Relaxed structures: amorphous Ni79Zr21

A learned potential made each cell by melting and quenching, and DFT then relaxed it at 0 K.

A cell of the glass, with its volume free (Ni79Zr21), relaxed in r2SCAN:
100
Lattice="10.8499 0 0 0 10.8499 0 0 0 10.8499" pbc="T T T"
Zr 1.352 10.06 0.05
Ni 2.651 4.131 0.445
Zr 0.456 5.466 0.407
Ni 4.809 2.896 0.669
Ni 5.917 7.023 0.834
Ni 3.91 9.422 0.793
Ni 8.016 8.148 0.943
Ni 5.866 0.78 1.253
Zr 7.46 2.921 1.34
Zr 3.298 6.568 1.401
Ni 1.151 7.881 1.636
Zr 10.311 1.25 1.729
Ni 10.056 9.294 1.675
Ni 8.044 10.533 1.764
Zr 2.927 1.435 1.944
Ni 5.5 4.818 1.933
Ni 0.935 3.409 2.079
Ni 9.722 6.885 2.092
Ni 9.5 4.288 2.28
Zr 6.005 9.013 2.461
Ni 3.265 3.99 2.688
Ni 1.189 10.099 2.737
Ni 5.412 2.606 3.01
Ni 0.74 5.746 2.99
Zr 7.447 6.006 2.962
Ni 3.118 8.588 2.963
Ni 4.828 0.235 3.259
Ni 4.905 6.898 3.374
Ni 8.377 8.742 3.426
Ni 9.798 10.59 3.747
Ni 0.08 8.207 3.82
Ni 1.067 1.324 3.905
Ni 7.605 3.573 3.905
Zr 7.33 0.877 3.975
Ni 9.649 2.31 3.953
Ni 2.726 6.192 4.141
Ni 2.873 10.574 4.283
Ni 3.57 2.119 4.433
Ni 9.116 6.82 4.595
Zr 1.525 3.805 4.702
Zr 4.838 4.639 4.659
Ni 9.687 4.583 4.708
Ni 4.77 9.096 4.701
Ni 6.697 7.547 4.824
Ni 0.484 6.307 5.425
Ni 0.583 10.328 5.377
Ni 6.134 2.601 5.521
Zr 2.199 8.264 5.499
Ni 7.175 9.712 5.546
Ni 4.995 0.455 5.617
Ni 7.148 5.236 5.707
Ni 4.517 6.962 5.811
Ni 9.042 0.457 5.961
Ni 0.081 2.017 5.974
Zr 9.58 8.717 6.22
Zr 2.574 0.717 6.524
Zr 8.573 3.047 6.602
Ni 4.079 3.075 6.627
Ni 2.73 5.33 6.682
Ni 9.311 5.982 6.769
Ni 0.139 4.377 6.88
Ni 6.844 0.737 7.097
Ni 7.189 7.251 7.055
Ni 1.864 2.959 7.289
Zr 5.235 9.132 7.266
Ni 0.046 0.301 7.57
Ni 1.604 9.385 7.732
Ni 6.155 3.127 7.837
Ni 3.185 7.578 7.872
Zr 5.139 5.704 7.957
Ni 4.689 0.828 8.081
Zr 0.669 6.724 8.097
Ni 7.777 9.41 8.075
Ni 7.588 5.127 8.182
Ni 10.548 2.517 8.396
Ni 8.705 0.677 8.457
Ni 8.956 7.316 8.73
Ni 10.381 9.222 8.738
Ni 1.975 0.864 8.96
Ni 9.807 4.887 8.96
Zr 3.688 3.027 9.179
Ni 8.255 2.956 9.239
Ni 1.187 4.102 9.202
Ni 3.499 9.725 9.155
Ni 2.808 5.72 9.353
Ni 6.706 7.539 9.399
Ni 6.199 1.72 9.764
Ni 10.481 0.763 9.947
Ni 4.39 7.638 9.925
Ni 6.408 4.062 10.043
Ni 1.989 7.855 10.056
Zr 6.206 9.98 10.204
Ni 8.89 9.739 10.35
Ni 3.93 0.777 10.493
Ni 4.668 5.264 10.579
Ni 10.33 7.767 10.661
Ni 8.279 1.087 10.755
Ni 1.367 2.163 10.831
Ni 10.012 3.22 10.811
Zr 8.186 5.73 10.753

A cell of the glass, with its volume free (Ni79Zr21), relaxed in r2SCAN:
100
Lattice="10.8419 0 0 0 10.8419 0 0 0 10.8419" pbc="T T T"
Ni 6.416 7.463 0.022
Ni 10.753 1.405 0.095
Ni 3.868 0.104 0.318
Ni 1.973 7.876 0.252
Zr 10.662 5.972 0.39
Ni 8.63 0.109 0.579
Ni 7.758 5.478 0.618
Ni 6.443 1.135 0.743
Ni 8.707 7.721 0.696
Ni 0.865 3.542 0.932
Ni 4.567 8.69 0.87
Ni 2.41 5.659 1.075
Zr 10.658 9.27 1.148
Ni 4.354 2.393 1.336
Ni 6.923 9.44 1.412
Zr 8.824 3.093 1.46
Zr 5.186 5.315 1.636
Ni 2.533 9.552 1.895
Zr 1.736 1.122 2.092
Ni 2.708 3.688 2.292
Ni 7.008 7.125 2.275
Ni 10.001 0.747 2.354
Ni 6.328 2.788 2.48
Ni 9.203 6.281 2.497
Ni 1.631 7.468 2.485
Ni 0.633 5.166 2.733
Zr 4.873 10.798 2.697
Ni 7.534 0.589 2.806
Ni 4.011 7.934 3.033
Ni 10.743 2.916 3.139
Ni 7.402 4.842 3.084
Ni 8.692 9.152 3.08
Ni 2.985 5.825 3.54
Ni 6.123 8.716 3.619
Ni 0.284 9.813 3.596
Ni 4.558 3.87 3.8
Ni 3.415 1.754 3.926
Ni 8.252 2.616 3.949
Ni 5.446 6.169 4.02
Zr 10.828 7.211 4.231
Ni 9.53 4.805 4.344
Ni 2.541 10.34 4.257
Ni 9.363 0.566 4.528
Ni 0.891 1.222 4.637
Ni 5.916 1.737 4.554
Ni 2.386 8.024 4.698
Zr 1.836 3.887 4.754
Zr 7.791 6.944 4.835
Zr 7.123 10.349 5.287
Ni 4.51 0.021 5.416
Ni 10.057 2.787 5.425
Zr 6.532 4.02 5.444
Ni 9.352 9.121 5.394
Ni 4.006 5.31 5.787
Zr 4.784 7.856 5.822
Ni 0.814 9.421 5.877
Ni 3.914 2.793 5.969
Ni 0.1 4.907 6.318
Ni 2.379 0.795 6.443
Ni 7.976 1.879 6.41
Ni 9.762 7.019 6.548
Ni 8.549 5.038 6.682
Ni 3.054 9.431 6.672
Zr 10.262 0.563 6.94
Ni 1.069 2.686 6.884
Zr 1.593 7.048 7.024
Ni 6.275 5.999 7.082
Ni 7.449 8.309 7.056
Zr 5.594 1.497 7.395
Ni 5.397 9.757 7.404
Ni 2.407 4.601 7.474
Ni 9.566 3.229 7.698
Ni 4.873 4.068 7.74
Ni 9.753 8.958 7.742
Ni 7.819 10.558 7.851
Ni 4.001 6.278 8.046
Ni 3.096 2.443 8.206
Ni 7.164 3.732 8.18
Ni 1.208 9.609 8.174
Ni 10.516 5.666 8.491
Ni 3.558 0.2 8.634
Ni 1.216 1.042 8.728
Ni 5.746 7.721 8.655
Zr 8.247 6.63 8.943
Zr 3.348 8.651 9.195
Zr 0.638 3.464 9.293
Zr 8.26 1.664 9.411
Ni 5.988 5.406 9.544
Ni 1.912 6.102 9.473
Ni 10.211 10.469 9.516
Ni 0.034 7.988 9.58
Ni 8.34 9.097 9.719
Ni 4.972 1.829 9.831
Ni 8.927 4.176 9.865
Zr 6.051 10.1 9.921
Zr 3.65 4.139 10.057
Ni 4.154 6.651 10.481
Ni 1.632 10.331 10.51
Ni 2.464 1.892 10.555
Ni 6.498 3.428 10.797

A cell of the glass, with its volume free (Ni79Zr21), relaxed in r2SCAN:
100
Lattice="10.847 0 0 0 10.847 0 0 0 10.847" pbc="T T T"
Zr 10.208 0.482 0.002
Zr 7.244 2.335 0.147
Ni 0.178 8.769 0.067
Ni 2.298 1.689 0.21
Ni 1.166 6.605 0.462
Ni 7.774 5.171 0.614
Ni 2.58 8.604 0.623
Zr 4.563 10.788 0.588
Ni 7.39 10.497 0.922
Ni 4.684 2.445 0.998
Ni 4.865 8.215 1.004
Ni 3.585 4.482 1.094
Ni 10.216 5.098 1.257
Ni 0.043 2.737 1.528
Ni 5.578 5.981 1.518
Ni 9.71 7.294 1.621
Zr 7.31 8.007 1.591
Ni 9.495 9.665 1.95
Ni 2.302 10.663 1.877
Ni 8.822 1.296 2.012
Ni 6.301 3.871 2.077
Ni 3.241 6.669 2.074
Ni 8.707 3.639 2.201
Ni 6.16 1.011 2.322
Ni 1.488 5.034 2.32
Ni 0.268 0.543 2.514
Zr 2.445 2.398 2.621
Zr 0.934 8.424 2.585
Ni 7.843 5.872 2.877
Ni 3.534 8.92 2.891
Ni 5.885 9.672 3.108
Ni 4.942 2.554 3.438
Ni 3.559 4.631 3.462
Ni 5.306 7.343 3.525
Ni 3.833 0.305 3.717
Ni 7.316 2.384 3.692
Zr 10.359 5.633 3.852
Ni 8.934 8.096 3.938
Zr 8.164 10.73 3.999
Zr 10.27 2.329 4.061
Ni 10.618 10.025 4.358
Ni 8.397 4.193 4.522
Zr 5.827 4.905 4.481
Ni 1.481 4.003 4.568
Ni 1.531 0.829 4.708
Zr 2.834 6.842 4.764
Ni 0.212 7.778 4.975
Ni 2.13 9.385 4.994
Ni 5.863 0.506 5.054
Ni 3.436 2.395 5.096
Ni 4.552 9.205 5.054
Ni 7.758 6.364 5.239
Ni 8.155 2.121 5.803
Ni 5.75 2.793 5.788
Zr 6.871 8.599 5.761
Ni 3.558 4.582 6.004
Ni 10.121 3.843 6.093
Ni 5.09 6.807 6.07
Ni 3.432 0.331 6.203
Ni 10.222 0.773 6.188
Ni 9.504 9.165 6.316
Ni 1.155 5.396 6.473
Ni 7.708 4.3 6.741
Ni 7.804 0.053 6.825
Zr 1.493 2.585 6.806
Zr 9.675 6.456 6.893
Ni 1.273 7.826 6.936
Ni 3.485 8.846 7.079
Ni 4.091 2.495 7.462
Zr 1.266 10.291 7.502
Ni 3.224 6.576 7.579
Ni 7.238 6.491 7.659
Zr 5.385 10.608 7.818
Ni 6.718 2.225 7.857
Zr 5.345 4.722 7.954
Zr 9.146 2.279 8.189
Ni 2.482 4.475 8.241
Ni 5.364 7.821 8.237
Ni 7.843 8.78 8.209
Ni 10.68 4.269 8.41
Ni 9.584 10.558 8.363
Ni 10.341 8.341 8.566
Ni 3.079 0.892 8.816
Ni 0.984 6.265 8.784
Ni 7.757 4.489 9.145
Ni 0.759 1.783 9.159
Ni 1.872 8.293 9.206
Ni 7.495 0.273 9.414
Ni 5.255 1.74 9.546
Ni 3.925 9.254 9.513
Ni 3.61 3.287 9.804
Zr 9.416 6.421 9.992
Ni 6.489 6.631 10.013
Ni 6.304 9.085 10.071
Zr 3.705 6.472 10.195
Ni 1.752 10.442 10.23
Ni 8.751 9.094 10.373
Ni 9.533 3.433 10.529
Ni 5.603 4.384 10.548
Zr 1.293 4.125 10.585

A cell of the glass, with its volume free (Ni79Zr21), relaxed in r2SCAN:
100
Lattice="10.8458 0 0 0 10.8458 0 0 0 10.8458" pbc="T T T"
Ni 10.572 9.308 0.115
Ni 9.645 0.606 0.207
Ni 4.682 7.96 0.338
Zr 5.103 1.251 0.369
Ni 6.261 9.773 0.491
Ni 6.908 7.099 0.745
Ni 0.181 2.477 0.854
Ni 4.593 3.808 0.934
Ni 2.59 0.615 1.097
Zr 9.496 5.365 1.159
Zr 2.04 8.692 1.266
Zr 8.249 2.078 1.544
Ni 6.938 4.779 1.485
Ni 2.437 4.251 1.657
Ni 4.303 9.895 1.815
Zr 8.452 9.343 1.872
Ni 0.273 0.257 1.954
Ni 1.483 6.27 2.002
Ni 10.382 7.689 1.96
Zr 4.595 6.056 2.147
Ni 6.043 2.72 2.441
Ni 5.962 8.419 2.497
Ni 0.237 4.142 2.605
Ni 6.544 0.144 2.87
Ni 4.305 1.164 2.95
Ni 7.703 6.667 2.931
Zr 1.971 2.219 2.978
Ni 10.177 2.075 3.318
Ni 2.412 10.419 3.27
Ni 4.076 3.657 3.394
Ni 8.658 4.074 3.446
Ni 3.489 7.926 3.445
Ni 0.272 9.448 3.525
Ni 10.104 5.999 3.671
Ni 6.356 4.71 3.821
Ni 2.168 4.989 3.901
Ni 7.711 1.915 3.973
Ni 9.013 10.775 4.007
Ni 9.306 8.124 4.107
Ni 7.251 9.069 4.363
Zr 1.271 7.303 4.532
Ni 5.722 7.223 4.56
Zr 4.738 9.846 4.592
Ni 3.175 1.024 5.128
Zr 5.499 2.245 5.121
Zr 0.51 0.606 5.16
Zr 0.083 4.068 5.295
Zr 8.069 6.151 5.4
Zr 4.38 5.234 5.465
Ni 2.205 9.571 5.512
Ni 7.022 0.176 5.619
Ni 9.289 2.135 5.566
Ni 2.512 3.242 5.559
Ni 7.548 3.673 5.705
Ni 10.492 8.855 5.879
Ni 3.79 7.707 6.08
Ni 2.038 5.62 6.464
Ni 9.227 10.723 6.496
Ni 8.009 8.517 6.602
Ni 10.565 6.305 6.753
Ni 5.635 9.108 6.926
Ni 4.82 0.503 6.956
Ni 5.922 6.754 7.023
Ni 1.581 7.961 7.123
Ni 2.193 1.37 7.189
Ni 4.143 2.866 7.229
Ni 9.322 4.155 7.294
Ni 10.705 1.955 7.478
Ni 0.715 10.322 7.482
Ni 8.109 1.96 7.558
Ni 3.105 9.916 7.772
Ni 8.362 6.368 7.905
Ni 7.322 10.54 7.919
Zr 6.519 4.328 7.993
Ni 3.94 5.278 8.037
Zr 1.738 3.684 8.358
Zr 9.988 8.409 8.403
Ni 5.93 1.844 8.524
Ni 1.488 6.239 8.722
Ni 9.571 0.308 8.758
Zr 3.74 7.642 8.809
Ni 3.618 1.235 9.057
Ni 5.402 10.23 9.094
Ni 10.126 5.529 9.187
Zr 6.764 7.927 9.181
Ni 1.522 8.837 9.39
Ni 4.428 3.509 9.509
Zr 9.437 2.998 9.594
Zr 1.164 0.6 9.816
Ni 7.521 1.018 9.994
Ni 7.827 5.376 10.04
Ni 8.294 9.69 10.077
Ni 5.446 5.632 10.257
Ni 3.486 9.936 10.286
Ni 6.742 3.278 10.499
Ni 3.06 5.495 10.521
Ni 9.07 7.442 10.583
Ni 2.535 2.745 10.744
Ni 0.84 4.584 10.743
Ni 0.59 7.008 10.703

A cell of the glass, with its volume free (Ni79Zr21), relaxed in r2SCAN:
100
Lattice="10.8505 0 0 0 10.8505 0 0 0 10.8505" pbc="T T T"
Ni 0.911 6.738 0.025
Ni 3.47 8.764 0.02
Ni 7.168 0.961 0.147
Ni 8.162 3.22 0.155
Zr 6.132 9.296 0.177
Ni 3.854 4.025 0.294
Ni 3.251 6.372 0.298
Ni 9.949 8.16 0.537
Ni 2.327 10.845 0.474
Ni 9.496 1.375 0.759
Ni 0.041 10.362 0.997
Ni 0.968 1.855 1.082
Ni 8.507 10.107 1.179
Ni 5.947 3.596 1.329
Zr 5.694 6.269 1.28
Ni 7.863 7.753 1.377
Zr 1.555 4.621 1.647
Ni 7.968 5.045 1.654
Zr 3.738 1.923 1.835
Ni 5.887 0.367 2.035
Ni 10.046 3.485 1.997
Zr 1.335 8.269 2.029
Ni 10.194 6.181 2.234
Ni 3.916 9.887 2.175
Ni 3.723 7.514 2.44
Zr 7.7 2.175 2.615
Ni 1.857 0.255 2.681
Ni 4.079 4.632 2.688
Ni 5.924 8.594 2.79
Ni 9.608 8.571 2.852
Zr 10.298 0.339 3.304
Ni 1.2 2.506 3.332
Ni 7.763 10.026 3.292
Ni 6.473 4.718 3.493
Ni 7.6 6.87 3.452
Ni 5.338 2.581 3.728
Ni 8.859 4.808 3.777
Ni 2.215 6.117 3.788
Ni 0.33 4.604 3.994
Ni 2.33 9.339 4.067
Ni 3.74 0.662 4.169
Ni 5.935 0.009 4.349
Ni 9.773 2.623 4.35
Zr 4.8 6.498 4.526
Zr 10.161 7.039 4.746
Ni 4.51 9.011 4.697
Ni 8.17 0.918 4.942
Zr 3.073 3.474 4.917
Ni 1.5 0.746 4.976
Ni 7.552 3.249 5.093
Ni 9.243 9.652 5.051
Ni 7.484 5.735 5.525
Zr 7.116 8.475 5.492
Ni 5.442 4.276 5.593
Ni 0.599 9.246 5.595
Ni 0.808 2.935 5.766
Ni 2.493 7.597 5.767
Ni 1.324 5.455 5.939
Zr 5.792 1.668 6.215
Zr 9.65 4.37 6.404
Zr 2.94 10.114 6.58
Ni 3.662 5.607 6.731
Zr 10.492 0.633 6.804
Ni 5.537 10.1 6.751
Ni 4.629 7.896 6.936
Ni 0.427 7.301 7.016
Ni 7.941 10.572 7.032
Ni 2.381 1.764 7.062
Ni 8.411 2.096 7.074
Ni 9.379 8.698 7.168
Ni 6.882 3.808 7.42
Ni 4.305 3.345 7.52
Ni 8.768 6.493 7.633
Ni 2.06 4.106 7.669
Zr 6.181 6.068 7.748
Ni 0.649 9.483 8.01
Ni 4.326 0.965 8.242
Ni 0.11 2.776 8.183
Ni 6.849 8.662 8.165
Ni 0.132 5.374 8.377
Zr 2.504 7.275 8.674
Ni 6.533 0.219 8.82
Ni 8.78 3.985 8.758
Ni 4.61 9.431 8.816
Ni 4.048 5.073 9.103
Ni 10.321 7.603 9.111
Ni 2.53 10.437 9.071
Ni 8.853 1.617 9.272
Zr 9.062 9.909 9.525
Zr 5.871 2.703 9.589
Ni 0.336 0.679 9.665
Zr 2.465 2.276 9.668
Ni 5.149 7.229 9.713
Ni 1.788 4.77 9.94
Ni 7.747 7.357 9.865
Ni 6.756 5.056 10.158
Ni 1.055 9.051 10.236
Ni 10.595 3.198 10.427
Ni 4.565 0.399 10.572
Zr 9.491 5.583 10.59

A cell of the glass, with its volume free (Ni79Zr21), relaxed in r2SCAN:
100
Lattice="10.8404 0 0 0 10.8404 0 0 0 10.8404" pbc="T T T"
Zr 8.345 2.774 0.142
Zr 2.428 3.737 0.082
Ni 6.005 9.871 0.137
Ni 1.416 0.238 0.263
Ni 0.319 2.446 0.41
Ni 6.145 1.553 0.712
Ni 2.399 6.506 0.703
Zr 10.084 7.465 0.988
Ni 0.165 4.685 1.184
Ni 4.453 5.22 1.239
Ni 8.054 0.236 1.485
Ni 10.398 10.116 1.604
Ni 4.028 2.598 1.893
Ni 6.218 3.723 1.868
Ni 4.735 8.735 1.899
Ni 6.822 6.096 1.982
Ni 3.247 0.035 2.095
Zr 1.92 8.795 2.072
Ni 9.806 1.891 2.241
Zr 7.457 8.601 2.204
Ni 2.431 4.594 2.437
Zr 1.555 1.808 2.605
Zr 8.764 4.386 2.763
Ni 0.831 6.345 2.794
Zr 5.544 0.24 2.878
Ni 7.512 2.079 2.854
Ni 3.495 6.925 2.925
Ni 9.19 6.742 3.174
Ni 10.616 8.586 3.47
Ni 0.353 4.012 3.658
Ni 5.69 7.621 3.77
Zr 4.952 4.994 3.888
Ni 5.145 2.447 3.984
Zr 9.36 10.791 3.999
Ni 3.959 9.276 4.192
Ni 1.412 10.375 4.151
Ni 2.889 3.286 4.416
Ni 7.393 6.104 4.483
Ni 1.906 7.953 4.52
Ni 6.838 9.784 4.535
Ni 9.295 2.419 4.645
Ni 2.302 5.601 4.585
Ni 3.272 0.87 4.768
Ni 7.094 3.691 4.764
Ni 8.555 8.276 4.814
Ni 7.025 1.266 4.946
Ni 0.78 1.919 5.034
Ni 9.251 4.623 5.443
Zr 10.721 6.7 5.353
Ni 3.993 6.958 5.401
Ni 10.782 9.395 5.801
Ni 1.067 4.247 5.893
Ni 5.158 10.669 5.984
Ni 6.065 5.389 6.375
Zr 6.146 8.13 6.386
Ni 10.006 0.836 6.547
Ni 1.433 0.244 6.623
Ni 2.566 2.425 6.58
Zr 5.298 2.553 6.572
Ni 3.669 4.643 6.583
Ni 8.305 6.478 6.643
Zr 2.87 9.025 6.628
Ni 8.027 2.583 6.676
Ni 2.11 6.352 7.044
Zr 7.647 0.075 7.081
Ni 10.321 3.127 7.093
Ni 8.891 8.666 7.075
Ni 10.478 5.478 7.523
Ni 3.589 0.628 7.625
Ni 4.44 6.768 7.724
Ni 0.483 7.926 7.794
Ni 1.641 4.133 8.143
Zr 8.131 4.547 8.273
Ni 5.712 0.309 8.51
Ni 5.412 4.607 8.512
Ni 6.719 6.677 8.578
Ni 4.624 9.158 8.577
Ni 9.12 1.812 8.652
Ni 3.657 2.953 8.659
Zr 10.222 9.945 8.746
Zr 1.055 1.704 8.756
Ni 7.152 9.013 8.946
Ni 2.086 10.088 8.888
Ni 6.56 2.481 8.989
Ni 9.176 7.299 8.995
Ni 2.716 7.727 9.091
Ni 3.342 5.397 9.33
Ni 10.446 3.848 9.494
Zr 0.739 6.112 9.615
Ni 7.614 0.443 9.871
Zr 3.959 0.856 10.345
Zr 4.971 7.242 10.535
Ni 1.006 8.665 10.453
Ni 4.967 3.385 10.607
Ni 6.65 5 10.631
Ni 9.875 0.65 10.698
Ni 9.011 5.349 10.786
Ni 7.569 7.234 10.777
Ni 3.362 9.328 10.824
Ni 8.637 9.344 10.801
